Relaxed structures: Fm-3m Pt(111) on P63/mmc Hf(0001)

4 cells of Pt(111) on 3 of Hf(0001), with [1-10] along [1-100]; the film is strained by −0.9% and −0.9% in the plane and +1.5% along its normal. The learned potential PET-MAD placed the film on the substrate, for up to three pairs of terminations. DFT then relaxed up to 6 Å on each side of the interface, with the rest of the substrate held and the rest of the film rigid, and the same atoms of each slab alone.

The interface (Hf15Pt24), relaxed in r2SCAN+rVV10:
39
Lattice="0 5.5126 0 -4.7741 -2.7563 0 0 0 38.4" pbc="T T F"
Hf -3.186 -1.838 7.226
Hf -1.595 0.919 7.226
Hf -0.003 3.675 7.226
Hf -3.183 1.836 9.648
Hf -0.001 1.836 9.648
Hf -1.592 4.593 9.648
Hf -3.183 -1.837 12.21
Hf -1.591 0.919 12.21
Hf 0 3.675 12.21
Hf -4.74 -0.926 14.744
Hf -3.17 1.863 14.74
Hf -1.594 4.582 14.727
Hf -4.763 0.924 17.197
Hf -1.579 0.915 17.189
Hf -3.119 3.694 17.263
Pt -0.939 -0.515 19.419
Pt -3.298 0.832 19.42
Pt -0.969 2.285 19.403
Pt -3.37 -1.902 19.784
Pt -2.53 -0.514 21.935
Pt -0.188 0.86 21.937
Pt -2.537 2.216 21.932
Pt -0.149 3.611 21.9
Pt -4.121 -0.498 24.241
Pt -1.735 0.879 24.235
Pt -4.121 2.256 24.24
Pt -1.73 3.634 24.239
Pt -3.294 -1.826 26.521
Pt -0.907 -0.448 26.521
Pt -3.294 0.931 26.521
Pt -0.907 2.309 26.521
Pt -2.497 -0.447 28.804
Pt -0.11 0.931 28.804
Pt -2.497 2.309 28.804
Pt -0.11 3.688 28.804
Pt -4.088 -0.444 31.126
Pt -1.701 0.934 31.126
Pt -4.088 2.313 31.126
Pt -1.701 3.691 31.126

The strained slab of Fm-3m Pt(111) alone (Pt24), relaxed in r2SCAN+rVV10:
24
Lattice="0 5.5126 0 -4.7741 -2.7563 0 0 0 25.6" pbc="T T F"
Pt -3.398 0.734 7.064
Pt -1.011 2.112 7.064
Pt -3.398 3.491 7.064
Pt -1.011 4.869 7.064
Pt -2.575 -0.6 9.382
Pt -0.189 0.779 9.382
Pt -2.575 2.157 9.382
Pt -0.189 3.535 9.382
Pt -4.121 -0.521 11.666
Pt -1.734 0.857 11.666
Pt -4.121 2.235 11.666
Pt -1.734 3.613 11.666
Pt -3.311 -1.876 13.939
Pt -0.924 -0.497 13.939
Pt -3.311 0.881 13.939
Pt -0.924 2.259 13.939
Pt -2.514 -0.497 16.222
Pt -0.127 0.881 16.222
Pt -2.514 2.259 16.222
Pt -0.127 3.638 16.222
Pt -4.104 -0.494 18.544
Pt -1.717 0.885 18.544
Pt -4.104 2.263 18.544
Pt -1.717 3.641 18.544
